Relaxed crystal structures

Ag16Cd7RuSi8O32 (P1), relaxed in r2SCAN:
{"group": "P1", "cell": {"a": 10.736, "b": 10.31, "c": 10.435, "alpha": 95.8, "beta": 116.61, "gamma": 115.49}, "sites": [["Ag", "1a", 0, 0, 0], ["Ag", "1a", 0.2116, 0.3291, 0.0568], ["Ag", "1a", 0.0019, -0.0281, 0.4577], ["Ag", "1a", 0.2684, 0.3714, 0.5863], ["Ag", "1a", -0.0003, 0.4726, -0.0698], ["Ag", "1a", 0.2612, 0.8478, 0.1061], ["Ag", "1a", 0.0009, 0.4345, 0.4212], ["Ag", "1a", 0.2238, 0.8441, 0.5717], ["Ag", "1a", 0.4878, -0.0337, -0.053], ["Ag", "1a", 0.7335, 0.3341, 0.1031], ["Ag", "1a", 0.5309, 0.0024, 0.4859], ["Ag", "1a", 0.7425, 0.3448, 0.5716], ["Ag", "1a", 0.4886, 0.4711, -0.0492], ["Ag", "1a", 0.7785, 0.8606, 0.1049], ["Ag", "1a", 0.5097, 0.4946, 0.4626], ["Ag", "1a", 0.7454, 0.8321, 0.5743], ["Ru", "1a", 0.0077, 0.215, 0.2318], ["Cd", "1a", -0.0247, 0.2023, 0.6939], ["Cd", "1a", -0.0078, 0.7044, 0.1914], ["Cd", "1a", -0.004, 0.7234, 0.7146], ["Cd", "1a", 0.4792, 0.2129, 0.1953], ["Cd", "1a", 0.5095, 0.2434, 0.7316], ["Cd", "1a", 0.4925, 0.6933, 0.1755], ["Cd", "1a", 0.4929, 0.7421, 0.695], ["Si", "1a", 0.2642, 0.0973, 0.361], ["Si", "1a", 0.2294, 0.0891, 0.841], ["Si", "1a", 0.2613, 0.5877, 0.3183], ["Si", "1a", 0.2204, 0.5759, 0.7921], ["Si", "1a", 0.7083, 0.0666, 0.3087], ["Si", "1a", 0.7637, 0.1377, 0.86], ["Si", "1a", 0.768, 0.5923, 0.3376], ["Si", "1a", 0.7475, 0.6302, 0.833], ["O", "1a", 0.1631, 0.166, 0.3978], ["O", "1a", 0.1852, 0.3987, 0.2425], ["O", "1a", 0.2452, 0.0371, -0.0124], ["O", "1a", 0.408, 0.2332, 0.3544], ["O", "1a", 0.2227, 0.2464, 0.86], ["O", "1a", 0.0396, 0.4212, 0.6622], ["O", "1a", 0.3506, 0.0465, 0.5046], ["O", "1a", 0.3902, 0.1245, 0.8363], ["O", "1a", 0.1565, 0.6382, 0.1898], ["O", "1a", 0.1311, 0.9439, 0.2047], ["O", "1a", 0.2576, 0.5767, -0.0377], ["O", "1a", 0.4508, 0.674, 0.3631], ["O", "1a", 0.2186, 0.728, 0.7629], ["O", "1a", 0.0551, 0.9495, 0.6856], ["O", "1a", 0.2595, 0.6244, 0.4721], ["O", "1a", 0.3672, 0.5731, 0.7791], ["O", "1a", 0.7163, 0.2284, 0.3245], ["O", "1a", 0.6226, 0.436, 0.179], ["O", "1a", 0.838, 0.2209, 0.0446], ["O", "1a", 0.8435, 0.0677, 0.2708], ["O", "1a", 0.739, 0.2589, 0.7759], ["O", "1a", 0.5859, 0.4624, 0.7042], ["O", "1a", 0.7458, 0.0346, 0.4694], ["O", "1a", 0.8926, 0.1083, 0.8412], ["O", "1a", 0.7351, 0.7316, 0.3126], ["O", "1a", 0.5275, 0.9225, 0.1671], ["O", "1a", 0.7536, 0.6502, -0.0043], ["O", "1a", 0.9475, 0.6421, 0.3655], ["O", "1a", 0.7278, 0.7647, 0.7725], ["O", "1a", 0.5823, 0.9839, 0.7829], ["O", "1a", 0.7672, 0.5572, 0.4864], ["O", "1a", 0.9226, 0.6553, 0.871]]}

Ag16Cd8RhSi7O32 (P1), relaxed in r2SCAN:
{"group": "P1", "cell": {"a": 10.589, "b": 10.352, "c": 10.324, "alpha": 97.99, "beta": 115.09, "gamma": 114.66}, "sites": [["Ag", "1a", 0, 0, 0], ["Ag", "1a", 0.2455, 0.3636, 0.1245], ["Ag", "1a", -0.0087, 0.0078, 0.5264], ["Ag", "1a", 0.2288, 0.3611, 0.6097], ["Ag", "1a", -0.0071, 0.4817, -0.0191], ["Ag", "1a", 0.2361, 0.8851, 0.1234], ["Ag", "1a", -0.0191, 0.4979, 0.4941], ["Ag", "1a", 0.2549, 0.8781, 0.6408], ["Ag", "1a", 0.5009, -0.0027, 0.005], ["Ag", "1a", 0.7039, 0.3499, 0.0944], ["Ag", "1a", 0.4785, 0.0171, 0.5078], ["Ag", "1a", 0.7484, 0.3735, 0.6288], ["Ag", "1a", 0.4793, 0.4587, -0.0505], ["Ag", "1a", 0.7226, 0.8624, 0.1316], ["Ag", "1a", 0.4781, 0.5135, 0.5139], ["Ag", "1a", 0.7371, 0.8768, 0.6177], ["Cd", "1a", -0.0316, 0.252, 0.2516], ["Cd", "1a", 0.009, 0.2518, 0.7489], ["Cd", "1a", -0.035, 0.7131, 0.2246], ["Cd", "1a", -0.0081, 0.7296, 0.7391], ["Cd", "1a", 0.5105, 0.2815, 0.2743], ["Cd", "1a", 0.4867, 0.2411, 0.7237], ["Cd", "1a", 0.4757, 0.7391, 0.2445], ["Cd", "1a", 0.5006, 0.7557, 0.7451], ["Rh", "1a", 0.2034, 0.1004, 0.3324], ["Si", "1a", 0.2379, 0.105, 0.8808], ["Si", "1a", 0.2212, 0.6328, 0.3628], ["Si", "1a", 0.2689, 0.6245, 0.8791], ["Si", "1a", 0.7276, 0.1261, 0.3685], ["Si", "1a", 0.7559, 0.126, 0.8808], ["Si", "1a", 0.7533, 0.6313, 0.3871], ["Si", "1a", 0.7543, 0.6299, 0.8653], ["O", "1a", 0.2066, 0.2773, 0.3027], ["O", "1a", 0.0343, 0.4813, 0.2432], ["O", "1a", 0.2902, 0.0934, 0.0504], ["O", "1a", 0.4399, 0.1915, 0.4256], ["O", "1a", 0.2452, 0.2683, 0.8908], ["O", "1a", 0.1382, 0.4704, 0.7162], ["O", "1a", 0.2369, 0.158, 0.5333], ["O", "1a", 0.3628, 0.0974, 0.8301], ["O", "1a", 0.2216, 0.7752, 0.3076], ["O", "1a", -0.0154, 0.9337, 0.202], ["O", "1a", 0.2525, 0.5732, 0.0171], ["O", "1a", 0.3632, 0.6095, 0.3588], ["O", "1a", 0.2322, 0.761, 0.8616], ["O", "1a", 0.0474, 0.9639, 0.7527], ["O", "1a", 0.2591, 0.6735, 0.5398], ["O", "1a", 0.4574, 0.6882, 0.9214], ["O", "1a", 0.7288, 0.2659, 0.3088], ["O", "1a", 0.614, 0.4834, 0.2222], ["O", "1a", 0.7491, 0.0758, 0.022], ["O", "1a", 0.8688, 0.103, 0.3605], ["O", "1a", 0.7239, 0.2687, 0.8807], ["O", "1a", 0.6138, 0.468, 0.7126], ["O", "1a", 0.7724, 0.1751, 0.5479], ["O", "1a", 0.9393, 0.1846, 0.9115], ["O", "1a", 0.7146, 0.7692, 0.3898], ["O", "1a", 0.5435, 0.9712, 0.2563], ["O", "1a", 0.73, 0.6055, 0.0082], ["O", "1a", 0.9404, 0.7007, 0.4222], ["O", "1a", 0.7336, 0.7683, 0.8214], ["O", "1a", 0.6158, 0.9767, 0.7152], ["O", "1a", 0.7499, 0.574, 0.5269], ["O", "1a", 0.9402, 0.6711, 0.9172]]}

Ag16Cd8PdSi7O32 (P1), relaxed in r2SCAN:
{"group": "P1", "cell": {"a": 10.556, "b": 10.445, "c": 10.555, "alpha": 96.23, "beta": 116.94, "gamma": 116.13}, "sites": [["Ag", "1a", 0, 0, 0], ["Ag", "1a", 0.2305, 0.355, 0.1334], ["Ag", "1a", 0.0443, 0.0205, 0.5085], ["Ag", "1a", 0.2624, 0.3762, 0.6525], ["Ag", "1a", 0.0015, 0.511, 0.0204], ["Ag", "1a", 0.2003, 0.8603, 0.1001], ["Ag", "1a", 0.0009, 0.4815, 0.472], ["Ag", "1a", 0.2746, 0.8872, 0.6664], ["Ag", "1a", 0.4981, 0.0446, 0.0301], ["Ag", "1a", 0.7748, 0.3944, 0.1267], ["Ag", "1a", 0.4996, 0.0209, 0.5171], ["Ag", "1a", 0.7201, 0.369, 0.611], ["Ag", "1a", 0.5013, 0.5313, 0.0221], ["Ag", "1a", 0.7572, 0.8671, 0.1514], ["Ag", "1a", 0.5093, 0.4913, 0.4853], ["Ag", "1a", 0.7681, 0.893, 0.6461], ["Cd", "1a", 0.0066, 0.2325, 0.2595], ["Cd", "1a", -0.0245, 0.2695, 0.7469], ["Cd", "1a", 0.0611, 0.8155, 0.2982], ["Cd", "1a", -0.0057, 0.7468, 0.7268], ["Cd", "1a", 0.5104, 0.2583, 0.2417], ["Cd", "1a", 0.4876, 0.2641, 0.7484], ["Cd", "1a", 0.4936, 0.7622, 0.26], ["Cd", "1a", 0.5029, 0.7489, 0.7543], ["Pd", "1a", 0.316, 0.1829, 0.3867], ["Si", "1a", 0.2287, 0.1479, 0.8673], ["Si", "1a", 0.2808, 0.6353, 0.3869], ["Si", "1a", 0.2321, 0.6316, 0.8684], ["Si", "1a", 0.7562, 0.1249, 0.3887], ["Si", "1a", 0.7498, 0.1492, 0.8783], ["Si", "1a", 0.7713, 0.6403, 0.3719], ["Si", "1a", 0.7749, 0.6466, 0.9152], ["O", "1a", 0.2789, 0.3345, 0.4576], ["O", "1a", 0.1524, 0.4658, 0.2434], ["O", "1a", 0.2599, 0.1773, 0.0384], ["O", "1a", 0.3895, 0.0633, 0.3107], ["O", "1a", 0.214, 0.2859, 0.8186], ["O", "1a", 0.0358, 0.4903, 0.7296], ["O", "1a", 0.3007, 0.0422, 0.5373], ["O", "1a", 0.3939, 0.1564, 0.8819], ["O", "1a", 0.2464, 0.7581, 0.3212], ["O", "1a", 0.0597, 1.0251, 0.2485], ["O", "1a", 0.2594, 0.6318, 0.0335], ["O", "1a", 0.4821, 0.6985, 0.4529], ["O", "1a", 0.2493, 0.7901, 0.8446], ["O", "1a", 0.0515, 0.9813, 0.7397], ["O", "1a", 0.2599, 0.6262, 0.5301], ["O", "1a", 0.3757, 0.6172, 0.8576], ["O", "1a", 0.7487, 0.2794, 0.3923], ["O", "1a", 0.6387, 0.4795, 0.2176], ["O", "1a", 0.773, 0.1758, 0.0456], ["O", "1a", 0.9426, 0.1728, 0.4269], ["O", "1a", 0.7327, 0.2841, 0.8188], ["O", "1a", 0.5996, 0.4991, 0.7627], ["O", "1a", 0.7366, 0.0752, 0.525], ["O", "1a", 0.915, 0.1599, 0.8926], ["O", "1a", 0.732, 0.7717, 0.3369], ["O", "1a", 0.6068, 0.9789, 0.2232], ["O", "1a", 0.8272, 0.6176, 0.0752], ["O", "1a", 0.9712, 0.7092, 0.4401], ["O", "1a", 0.7447, 0.7895, 0.9287], ["O", "1a", 0.5749, 0.9813, 0.7454], ["O", "1a", 0.7458, 0.5967, 0.5087], ["O", "1a", 0.9336, 0.6962, 0.8948]]}

Ag16Cd8RhSi7O32 (P1), relaxed in r2SCANh:
{"group": "P1", "cell": {"a": 10.293, "b": 9.806, "c": 10.72, "alpha": 100.24, "beta": 115.03, "gamma": 110.64}, "sites": [["Ag", "1a", 0, 0, 0], ["Ag", "1a", 0.2212, 0.4042, 0.0858], ["Ag", "1a", -0.0388, -0.0133, 0.4735], ["Ag", "1a", 0.2199, 0.3259, 0.6031], ["Ag", "1a", -0.0357, 0.4916, -0.0119], ["Ag", "1a", 0.1759, 0.8206, 0.0711], ["Ag", "1a", 0.0023, 0.5085, 0.4974], ["Ag", "1a", 0.2093, 0.8743, 0.5916], ["Ag", "1a", 0.4748, 0.0149, -0.0168], ["Ag", "1a", 0.7538, 0.3394, 0.1365], ["Ag", "1a", 0.5329, 0.0214, 0.5216], ["Ag", "1a", 0.6886, 0.374, 0.5672], ["Ag", "1a", 0.4882, 0.4856, -0.0092], ["Ag", "1a", 0.7018, 0.8878, 0.0649], ["Ag", "1a", 0.4449, 0.4974, 0.464], ["Ag", "1a", 0.7217, 0.8376, 0.6158], ["Cd", "1a", 0.0371, 0.2405, 0.2367], ["Cd", "1a", -0.0551, 0.241, 0.7258], ["Cd", "1a", -0.0981, 0.7247, 0.2114], ["Cd", "1a", -0.0113, 0.7336, 0.7135], ["Cd", "1a", 0.4422, 0.224, 0.2236], ["Cd", "1a", 0.4978, 0.2573, 0.7396], ["Cd", "1a", 0.5004, 0.7933, 0.2384], ["Cd", "1a", 0.4466, 0.7371, 0.7283], ["Rh", "1a", 0.2291, 0.0286, 0.3375], ["Si", "1a", 0.2255, 0.1216, 0.8585], ["Si", "1a", 0.2381, 0.6569, 0.3585], ["Si", "1a", 0.223, 0.6073, 0.8398], ["Si", "1a", 0.7628, 0.1492, 0.3643], ["Si", "1a", 0.7267, 0.113, 0.8472], ["Si", "1a", 0.6964, 0.5992, 0.3345], ["Si", "1a", 0.7323, 0.6207, 0.8519], ["O", "1a", 0.2695, 0.2306, 0.3094], ["O", "1a", 0.1149, 0.4883, 0.2133], ["O", "1a", 0.2379, 0.063, -0.0052], ["O", "1a", 0.3831, 0.0128, 0.2893], ["O", "1a", 0.1854, 0.2679, 0.8697], ["O", "1a", 0.0277, 0.4813, 0.729], ["O", "1a", 0.2482, 0.1101, 0.5246], ["O", "1a", 0.4057, 0.185, 0.8768], ["O", "1a", 0.1698, 0.7869, 0.3419], ["O", "1a", 0.0012, 0.9682, 0.2229], ["O", "1a", 0.2783, 0.6475, 0.0141], ["O", "1a", 0.4227, 0.7272, 0.3883], ["O", "1a", 0.2451, 0.7667, 0.8014], ["O", "1a", 0.0824, 0.9697, 0.7023], ["O", "1a", 0.2445, 0.6136, 0.5001], ["O", "1a", 0.3361, 0.5485, 0.7995], ["O", "1a", 0.703, 0.2815, 0.375], ["O", "1a", 0.5084, 0.4608, 0.2201], ["O", "1a", 0.7921, 0.1605, 0.0244], ["O", "1a", 0.9444, 0.2278, 0.3877], ["O", "1a", 0.7371, 0.2637, 0.7963], ["O", "1a", 0.5922, 0.4728, 0.691], ["O", "1a", 0.7679, 0.0774, 0.4922], ["O", "1a", 0.8429, 0.0583, 0.8098], ["O", "1a", 0.715, 0.7547, 0.2915], ["O", "1a", 0.6303, 1.0009, 0.2016], ["O", "1a", 0.7338, 0.5529, -0.019], ["O", "1a", 0.8252, 0.5555, 0.3084], ["O", "1a", 0.692, 0.7668, 0.8657], ["O", "1a", 0.5333, 0.9815, 0.7394], ["O", "1a", 0.7448, 0.6373, 0.5076], ["O", "1a", 0.9126, 0.6846, 0.8713]]}

Ag16Cd7ZrSi8O32 (P1), relaxed in r2SCAN:
{"group": "P1", "cell": {"a": 10.685, "b": 10.623, "c": 10.691, "alpha": 101.98, "beta": 115.31, "gamma": 114.75}, "sites": [["Ag", "1a", 0, 0, 0], ["Ag", "1a", 0.2909, 0.4521, 0.1104], ["Ag", "1a", -0.0369, -0.0319, 0.4775], ["Ag", "1a", 0.2149, 0.3257, 0.6698], ["Ag", "1a", -0.0505, 0.4886, -0.0101], ["Ag", "1a", 0.2042, 0.8315, 0.1446], ["Ag", "1a", 0.019, 0.5626, 0.5402], ["Ag", "1a", 0.2723, 0.9055, 0.6437], ["Ag", "1a", 0.4554, -0.0106, 0.001], ["Ag", "1a", 0.705, 0.3234, 0.1398], ["Ag", "1a", 0.5061, 0.0321, 0.5084], ["Ag", "1a", 0.7778, 0.4249, 0.6322], ["Ag", "1a", 0.5166, 0.5191, 0.0157], ["Ag", "1a", 0.7868, 0.9036, 0.1496], ["Ag", "1a", 0.5138, 0.4789, 0.5068], ["Ag", "1a", 0.7141, 0.8226, 0.6542], ["Zr", "1a", 0.0648, 0.3336, 0.2914], ["Cd", "1a", -0.0608, 0.2135, 0.7562], ["Cd", "1a", -0.0476, 0.7341, 0.2657], ["Cd", "1a", 0.025, 0.8001, 0.7887], ["Cd", "1a", 0.4715, 0.2094, 0.2426], ["Cd", "1a", 0.4895, 0.259, 0.7466], ["Cd", "1a", 0.5561, 0.8264, 0.29], ["Cd", "1a", 0.4658, 0.7043, 0.7595], ["Si", "1a", 0.2268, 0.113, 0.3693], ["Si", "1a", 0.2534, 0.1403, 0.8801], ["Si", "1a", 0.279, 0.6662, 0.3922], ["Si", "1a", 0.2193, 0.6147, 0.8867], ["Si", "1a", 0.7921, 0.1639, 0.3873], ["Si", "1a", 0.7159, 0.1047, 0.8841], ["Si", "1a", 0.7055, 0.6012, 0.3675], ["Si", "1a", 0.731, 0.6179, 0.8778], ["O", "1a", 0.1713, 0.2211, 0.2968], ["O", "1a", 0.153, 0.5048, 0.2197], ["O", "1a", 0.2424, 0.0726, 0.0048], ["O", "1a", 0.4167, 0.1767, 0.4171], ["O", "1a", 0.1892, 0.2549, 0.8738], ["O", "1a", 0.0358, 0.454, 0.8067], ["O", "1a", 0.2262, 0.1323, 0.5239], ["O", "1a", 0.4472, 0.2393, 0.9298], ["O", "1a", 0.1957, 0.7609, 0.4002], ["O", "1a", 0.0892, 0.9328, 0.2252], ["O", "1a", 0.3037, 0.7079, 0.0746], ["O", "1a", 0.4695, 0.7842, 0.4445], ["O", "1a", 0.1957, 0.7267, 0.8057], ["O", "1a", 0.1303, 0.9799, 0.7129], ["O", "1a", 0.2671, 0.5675, 0.4947], ["O", "1a", 0.344, 0.5811, 0.8579], ["O", "1a", 0.7214, 0.2695, 0.4084], ["O", "1a", 0.5151, 0.4439, 0.2826], ["O", "1a", 0.8396, 0.2119, 0.0798], ["O", "1a", 0.9775, 0.2826, 0.4205], ["O", "1a", 0.6852, 0.214, 0.8035], ["O", "1a", 0.538, 0.4755, 0.7219], ["O", "1a", 0.8086, 0.0839, 0.504], ["O", "1a", 0.8266, 0.0614, 0.8399], ["O", "1a", 0.6934, 0.7198, 0.2919], ["O", "1a", 0.6646, 1.0115, 0.2126], ["O", "1a", 0.7595, 0.5632, 0.0147], ["O", "1a", 0.8273, 0.5624, 0.3371], ["O", "1a", 0.7316, 0.7764, 0.9159], ["O", "1a", 0.539, 0.949, 0.8255], ["O", "1a", 0.7874, 0.6836, 0.5535], ["O", "1a", 0.8757, 0.6395, 0.8488]]}

Ag16Cd8PtSi7O32 (P1), relaxed in r2SCAN:
{"group": "P1", "cell": {"a": 10.763, "b": 10.362, "c": 10.531, "alpha": 94.29, "beta": 118.09, "gamma": 116.3}, "sites": [["Ag", "1a", 0, 0, 0], ["Ag", "1a", 0.2197, 0.3602, 0.1028], ["Ag", "1a", -0.0271, -0.0231, 0.4818], ["Ag", "1a", 0.1979, 0.3541, 0.583], ["Ag", "1a", -0.0199, 0.4748, -0.0109], ["Ag", "1a", 0.2112, 0.8665, 0.1171], ["Ag", "1a", -0.0491, 0.4787, 0.4843], ["Ag", "1a", 0.233, 0.8494, 0.6227], ["Ag", "1a", 0.483, -0.0251, -0.0221], ["Ag", "1a", 0.7327, 0.355, 0.0875], ["Ag", "1a", 0.443, -0.0182, 0.4775], ["Ag", "1a", 0.7376, 0.3599, 0.6077], ["Ag", "1a", 0.4749, 0.4434, -0.0436], ["Ag", "1a", 0.6989, 0.8597, 0.1107], ["Ag", "1a", 0.4655, 0.5219, 0.514], ["Ag", "1a", 0.7266, 0.8715, 0.6211], ["Cd", "1a", -0.0316, 0.2086, 0.2262], ["Cd", "1a", -0.0221, 0.2203, 0.7165], ["Cd", "1a", -0.0446, 0.7609, 0.2511], ["Cd", "1a", -0.0301, 0.7092, 0.7322], ["Cd", "1a", 0.4821, 0.2612, 0.205], ["Cd", "1a", 0.4624, 0.24, 0.7299], ["Cd", "1a", 0.4604, 0.727, 0.2299], ["Cd", "1a", 0.4836, 0.7286, 0.7305], ["Pt", "1a", 0.2553, 0.1175, 0.3585], ["Si", "1a", 0.2011, 0.0741, 0.8405], ["Si", "1a", 0.1978, 0.6175, 0.3535], ["Si", "1a", 0.2493, 0.6036, 0.8618], ["Si", "1a", 0.6938, 0.1048, 0.3316], ["Si", "1a", 0.7331, 0.1217, 0.8417], ["Si", "1a", 0.7092, 0.6151, 0.3804], ["Si", "1a", 0.7427, 0.6171, 0.8795], ["O", "1a", 0.2267, 0.2802, 0.2962], ["O", "1a", 0.0295, 0.4482, 0.2335], ["O", "1a", 0.2535, 0.0614, 0.01], ["O", "1a", 0.4593, 0.177, 0.3846], ["O", "1a", 0.2195, 0.2398, 0.8427], ["O", "1a", 0.1158, 0.4498, 0.7026], ["O", "1a", 0.2084, 0.1562, 0.5144], ["O", "1a", 0.3247, 0.0626, 0.796], ["O", "1a", 0.1737, 0.7528, 0.2941], ["O", "1a", 0.0005, 0.9828, 0.2273], ["O", "1a", 0.2341, 0.5582, 0.0013], ["O", "1a", 0.3638, 0.6359, 0.3689], ["O", "1a", 0.2116, 0.738, 0.8305], ["O", "1a", 0.0065, 0.9335, 0.7152], ["O", "1a", 0.2315, 0.6486, 0.5263], ["O", "1a", 0.4404, 0.6646, 0.9093], ["O", "1a", 0.7027, 0.2528, 0.2781], ["O", "1a", 0.5322, 0.4879, 0.2162], ["O", "1a", 0.7267, 0.1159, -0.0066], ["O", "1a", 0.8279, 0.0793, 0.319], ["O", "1a", 0.6862, 0.2442, 0.777], ["O", "1a", 0.5752, 0.471, 0.7217], ["O", "1a", 0.7411, 0.1373, 0.5078], ["O", "1a", 0.9231, 0.1776, 0.8908], ["O", "1a", 0.7085, 0.7734, 0.3998], ["O", "1a", 0.5035, 0.9504, 0.2135], ["O", "1a", 0.7407, 0.5705, 0.026], ["O", "1a", 0.876, 0.6475, 0.3874], ["O", "1a", 0.7345, 0.7702, 0.8755], ["O", "1a", 0.5976, 0.9523, 0.7005], ["O", "1a", 0.7155, 0.5547, 0.5218], ["O", "1a", 0.9187, 0.6531, 0.9053]]}

Ag16Cd7TcSi8O32 (P1), relaxed in r2SCAN:
{"group": "P1", "cell": {"a": 10.574, "b": 10.299, "c": 10.383, "alpha": 98.83, "beta": 115, "gamma": 114.18}, "sites": [["Ag", "1a", 0, 0, 0], ["Ag", "1a", 0.2149, 0.3159, 0.0471], ["Ag", "1a", -0.0115, -0.0195, 0.4548], ["Ag", "1a", 0.2546, 0.3637, 0.5907], ["Ag", "1a", -0.0107, 0.4713, -0.0493], ["Ag", "1a", 0.2611, 0.8502, 0.0972], ["Ag", "1a", 0.0025, 0.4283, 0.4321], ["Ag", "1a", 0.2176, 0.8222, 0.5628], ["Ag", "1a", 0.4822, -0.0471, -0.0736], ["Ag", "1a", 0.7864, 0.3703, 0.1115], ["Ag", "1a", 0.5158, -0.0229, 0.4675], ["Ag", "1a", 0.7188, 0.3461, 0.5528], ["Ag", "1a", 0.4895, 0.478, -0.0502], ["Ag", "1a", 0.7476, 0.8456, 0.0642], ["Ag", "1a", 0.496, 0.4784, 0.4546], ["Ag", "1a", 0.7552, 0.8433, 0.5988], ["Tc", "1a", 0.013, 0.2164, 0.2275], ["Cd", "1a", -0.0322, 0.2184, 0.6913], ["Cd", "1a", -0.0081, 0.7261, 0.2133], ["Cd", "1a", -0.0052, 0.7195, 0.7008], ["Cd", "1a", 0.4791, 0.2098, 0.1616], ["Cd", "1a", 0.5152, 0.2278, 0.7264], ["Cd", "1a", 0.4914, 0.7055, 0.1881], ["Cd", "1a", 0.4923, 0.7172, 0.6902], ["Si", "1a", 0.2718, 0.0941, 0.3524], ["Si", "1a", 0.2448, 0.1041, 0.8147], ["Si", "1a", 0.2606, 0.5972, 0.3251], ["Si", "1a", 0.2207, 0.5777, 0.8244], ["Si", "1a", 0.7091, 0.0723, 0.3001], ["Si", "1a", 0.7561, 0.1135, 0.8386], ["Si", "1a", 0.7358, 0.6047, 0.3156], ["Si", "1a", 0.7278, 0.5829, 0.8276], ["O", "1a", 0.1702, 0.1712, 0.3801], ["O", "1a", 0.1955, 0.4111, 0.2507], ["O", "1a", 0.2241, 0.0912, -0.0393], ["O", "1a", 0.4213, 0.2165, 0.344], ["O", "1a", 0.1972, 0.2235, 0.7521], ["O", "1a", 0.0362, 0.4424, 0.675], ["O", "1a", 0.3412, 0.0404, 0.494], ["O", "1a", 0.4405, 0.1683, 0.8833], ["O", "1a", 0.1536, 0.6461, 0.202], ["O", "1a", 0.1375, 0.9349, 0.1928], ["O", "1a", 0.2524, 0.5345, -0.0232], ["O", "1a", 0.4547, 0.6946, 0.3799], ["O", "1a", 0.2274, 0.7416, 0.8537], ["O", "1a", 0.1236, 0.9339, 0.669], ["O", "1a", 0.2557, 0.6357, 0.4819], ["O", "1a", 0.3654, 0.5891, 0.7954], ["O", "1a", 0.7136, 0.2342, 0.3142], ["O", "1a", 0.5538, 0.4518, 0.1872], ["O", "1a", 0.8407, 0.1973, 0.0268], ["O", "1a", 0.8427, 0.0677, 0.2582], ["O", "1a", 0.7445, 0.2413, 0.7653], ["O", "1a", 0.5446, 0.4383, 0.6849], ["O", "1a", 0.7495, 0.0451, 0.4604], ["O", "1a", 0.8693, 0.0651, 0.7987], ["O", "1a", 0.7401, 0.7497, 0.2644], ["O", "1a", 0.5278, 0.9261, 0.1588], ["O", "1a", 0.7593, 0.5559, -0.0127], ["O", "1a", 0.8875, 0.5896, 0.3244], ["O", "1a", 0.7277, 0.7448, 0.8413], ["O", "1a", 0.5718, 0.9649, 0.7606], ["O", "1a", 0.7598, 0.6391, 0.4868], ["O", "1a", 0.8668, 0.5886, 0.7951]]}

Ag16Cd7TcSi8O32 (P1), relaxed in HSEsol:
{"group": "P1", "cell": {"a": 10.492, "b": 10.251, "c": 10.317, "alpha": 98.72, "beta": 115.16, "gamma": 114.4}, "sites": [["Ag", "1a", 0, 0, 0], ["Ag", "1a", 0.2143, 0.32, 0.0505], ["Ag", "1a", -0.0152, -0.0197, 0.4556], ["Ag", "1a", 0.2505, 0.3616, 0.5908], ["Ag", "1a", -0.0141, 0.4734, -0.0523], ["Ag", "1a", 0.2527, 0.8443, 0.0932], ["Ag", "1a", 0.0015, 0.4328, 0.4359], ["Ag", "1a", 0.215, 0.8236, 0.5626], ["Ag", "1a", 0.471, -0.0429, -0.0731], ["Ag", "1a", 0.7776, 0.3665, 0.1131], ["Ag", "1a", 0.5153, -0.0233, 0.4708], ["Ag", "1a", 0.7183, 0.3438, 0.5551], ["Ag", "1a", 0.4862, 0.4769, -0.0497], ["Ag", "1a", 0.7526, 0.8481, 0.0696], ["Ag", "1a", 0.4959, 0.4753, 0.4544], ["Ag", "1a", 0.7454, 0.8423, 0.5992], ["Tc", "1a", 0.0149, 0.218, 0.2312], ["Cd", "1a", -0.0363, 0.2148, 0.6907], ["Cd", "1a", -0.0123, 0.7195, 0.2094], ["Cd", "1a", -0.0102, 0.7199, 0.7005], ["Cd", "1a", 0.476, 0.2137, 0.1655], ["Cd", "1a", 0.5124, 0.2287, 0.7253], ["Cd", "1a", 0.4889, 0.7095, 0.1897], ["Cd", "1a", 0.4898, 0.7216, 0.6998], ["Si", "1a", 0.2685, 0.0899, 0.3532], ["Si", "1a", 0.2421, 0.1054, 0.8148], ["Si", "1a", 0.2611, 0.5975, 0.3293], ["Si", "1a", 0.216, 0.5751, 0.8249], ["Si", "1a", 0.7056, 0.0739, 0.2978], ["Si", "1a", 0.7566, 0.1167, 0.8441], ["Si", "1a", 0.7331, 0.6073, 0.3164], ["Si", "1a", 0.7226, 0.5819, 0.8271], ["O", "1a", 0.1661, 0.1662, 0.3804], ["O", "1a", 0.2032, 0.4126, 0.2606], ["O", "1a", 0.2235, 0.0971, -0.0371], ["O", "1a", 0.4211, 0.2136, 0.3476], ["O", "1a", 0.1919, 0.2217, 0.748], ["O", "1a", 0.0306, 0.4376, 0.6748], ["O", "1a", 0.3396, 0.0371, 0.4958], ["O", "1a", 0.4389, 0.1712, 0.8827], ["O", "1a", 0.1472, 0.6386, 0.2017], ["O", "1a", 0.1343, 0.9302, 0.1927], ["O", "1a", 0.2496, 0.5344, -0.0207], ["O", "1a", 0.4552, 0.7018, 0.3822], ["O", "1a", 0.2207, 0.7381, 0.8517], ["O", "1a", 0.1204, 0.9331, 0.671], ["O", "1a", 0.2567, 0.6379, 0.4865], ["O", "1a", 0.362, 0.5868, 0.7976], ["O", "1a", 0.7105, 0.236, 0.3108], ["O", "1a", 0.5502, 0.4529, 0.1867], ["O", "1a", 0.8494, 0.2081, 0.0333], ["O", "1a", 0.8386, 0.069, 0.2546], ["O", "1a", 0.7399, 0.2404, 0.7658], ["O", "1a", 0.5379, 0.4373, 0.6831], ["O", "1a", 0.7465, 0.0475, 0.459], ["O", "1a", 0.8667, 0.0661, 0.8001], ["O", "1a", 0.7363, 0.7516, 0.2639], ["O", "1a", 0.5219, 0.9265, 0.1578], ["O", "1a", 0.7536, 0.5515, -0.0143], ["O", "1a", 0.8862, 0.5931, 0.3267], ["O", "1a", 0.7248, 0.745, 0.8446], ["O", "1a", 0.573, 0.9673, 0.7726], ["O", "1a", 0.7557, 0.642, 0.4873], ["O", "1a", 0.8619, 0.5885, 0.7938]]}
